Relaxed crystal structures

Pt3Te4 (R-3m), relaxed in vdW-DF-cx:
{"group": "R-3m", "cell": {"a": 4.004, "c": 35.249}, "sites": [["Pt", "3a", 0, 0, 0], ["Pt", "6c", 0, 0, 0.1463], ["Te", "6c", 0, 0, 0.2941], ["Te", "6c", 0, 0, 0.4448]]}

Pd3Se4 (R-3m), relaxed in vdW-DF-cx:
{"group": "R-3m", "cell": {"a": 3.751, "c": 32.888}, "sites": [["Pd", "3a", 0, 0, 0], ["Pd", "6c", 0, 0, 0.1435], ["Se", "6c", 0, 0, 0.294], ["Se", "6c", 0, 0, 0.4418]]}

Pd3S4 (R-3m), relaxed in vdW-DF-cx:
{"group": "R-3m", "cell": {"a": 3.571, "c": 32.072}, "sites": [["Pd", "3a", 0, 0, 0], ["Pd", "6c", 0, 0, 0.1404], ["S", "6c", 0, 0, 0.2953], ["S", "6c", 0, 0, 0.4409]]}

Pt3S4 (R-3m), relaxed in vdW-DF-cx:
{"group": "R-3m", "cell": {"a": 3.584, "c": 32.768}, "sites": [["Pt", "3a", 0, 0, 0], ["Pt", "6c", 0, 0, 0.1406], ["S", "6c", 0, 0, 0.2964], ["S", "6c", 0, 0, 0.4422]]}

PtS (R-3m), relaxed in vdW-DF-cx:
{"group": "R-3m", "cell": {"a": 3.594, "c": 18.645}, "sites": [["Pt", "6c", 0, 0, 0.3789], ["S", "6c", 0, 0, 0.1012]]}

PdS (R-3m), relaxed in vdW-DF-cx:
{"group": "R-3m", "cell": {"a": 3.583, "c": 18.384}, "sites": [["Pd", "6c", 0, 0, 0.3792], ["S", "6c", 0, 0, 0.1023]]}
